Relaxed structures: P4/nmm NdOCl(001) on I-42m Cu2CdGeSe4(001)

2 cells of NdOCl(001) on 1 of Cu2CdGeSe4(001), with [1-10] along [100]; the film is strained by +0.9% and +0.9% in the plane and −0.9% along its normal. The learned potential PET-MAD placed the film on the substrate, for up to three pairs of terminations. DFT then relaxed up to 6 Å on each side of the interface, with the rest of the substrate held and the rest of the film rigid, and the same atoms of each slab alone.

The interface (4 Cd, 12 Cl, 8 Cu, 4 Ge, 12 Nd, 12 O and 16 Se atoms), relaxed in r2SCAN+rVV10:
68
Lattice="5.754 0 0 0 5.754 0 0 0 53.76" pbc="T T F"
Cu 2.879 0.012 6.531
Se 4.601 1.435 6.586
Se 1.166 4.33 6.584
Cd 2.874 2.876 8.039
Ge 5.753 5.752 8.112
Se 1.338 1.329 9.6
Se 4.413 4.424 9.6
Cu 2.877 0 10.85
Cu 0 2.877 10.85
Se 4.204 1.55 12.113
Se 1.55 4.204 12.113
Cd 0 0 13.609
Ge 2.877 2.877 13.609
Se 1.55 1.55 15.105
Se 4.204 4.204 15.105
Cu 2.877 0 16.368
Cu 0 2.877 16.368
Se 4.427 1.327 17.632
Se 1.327 4.427 17.632
Ge 0 0 19.128
Cd 2.877 2.877 19.128
Se 1.327 1.327 20.623
Se 4.427 4.427 20.623
Cu 2.877 0 21.897
Cu 0 2.877 21.879
Se 4.207 1.563 23.145
Se 1.551 4.188 23.145
Cd 0 5.751 24.636
Ge 2.878 2.874 24.664
Se 1.687 1.401 26.131
Se 4.069 4.347 26.132
Cu 0.004 2.878 26.576
Cl 4.431 1.404 28.389
Cl 1.327 4.338 28.389
Nd 1.429 1.431 29.73
Nd 4.328 4.309 29.73
O 0.002 2.87 30.916
O 2.879 2.87 30.88
O 0.002 5.747 30.924
O 2.879 5.747 30.883
Nd 4.312 1.432 32.066
Nd 1.445 4.308 32.066
Cl 1.44 1.431 33.392
Cl 4.317 4.308 33.392
Cl 4.317 1.43 35.111
Cl 1.44 4.307 35.111
Nd 1.439 1.431 36.435
Nd 4.316 4.308 36.435
O 0.001 2.87 37.603
O 2.875 2.87 37.603
O 2.878 5.747 37.603
O 5.752 5.747 37.603
Nd 4.316 1.433 38.77
Nd 1.439 4.31 38.77
Cl 1.44 1.431 40.094
Cl 4.317 4.308 40.094
Cl 4.317 1.43 41.813
Cl 1.44 4.307 41.813
Nd 1.44 1.433 43.197
Nd 4.317 4.309 43.197
O 0.004 2.87 44.419
O 2.88 2.871 44.417
O 0.003 5.748 44.417
O 2.881 5.747 44.419
Nd 4.319 1.435 45.645
Nd 1.442 4.312 45.645
Cl 1.441 1.429 47.071
Cl 4.318 4.306 47.071

The strained slab of P4/nmm NdOCl(001) alone (12 Cl, 12 Nd and 12 O atoms), relaxed in r2SCAN+rVV10:
36
Lattice="5.754 0 0 0 5.754 0 0 0 32" pbc="T T F"
Cl 4.319 1.425 6.714
Cl 1.441 4.301 6.714
Nd 1.44 1.427 8.125
Nd 4.318 4.304 8.125
O 0.002 2.865 9.292
O 2.879 2.865 9.292
O 0.002 5.742 9.292
O 2.879 5.742 9.292
Nd 4.317 1.427 10.459
Nd 1.441 4.304 10.459
Cl 1.44 1.426 11.789
Cl 4.317 4.303 11.789
Cl 4.316 1.425 13.507
Cl 1.44 4.302 13.507
Nd 1.438 1.426 14.832
Nd 4.315 4.303 14.832
O 0 2.865 16
O 2.875 2.865 15.999
O 2.877 5.742 16
O 5.752 5.742 15.999
Nd 4.316 1.428 17.166
Nd 1.439 4.305 17.166
Cl 1.44 1.426 18.491
Cl 4.317 4.303 18.491
Cl 4.316 1.425 20.209
Cl 1.44 4.302 20.209
Nd 1.44 1.427 21.593
Nd 4.317 4.304 21.593
O 0.004 2.865 22.815
O 2.879 2.866 22.814
O 0.002 5.743 22.814
O 2.881 5.742 22.815
Nd 4.318 1.43 24.041
Nd 1.441 4.307 24.041
Cl 1.44 1.424 25.467
Cl 4.317 4.301 25.467
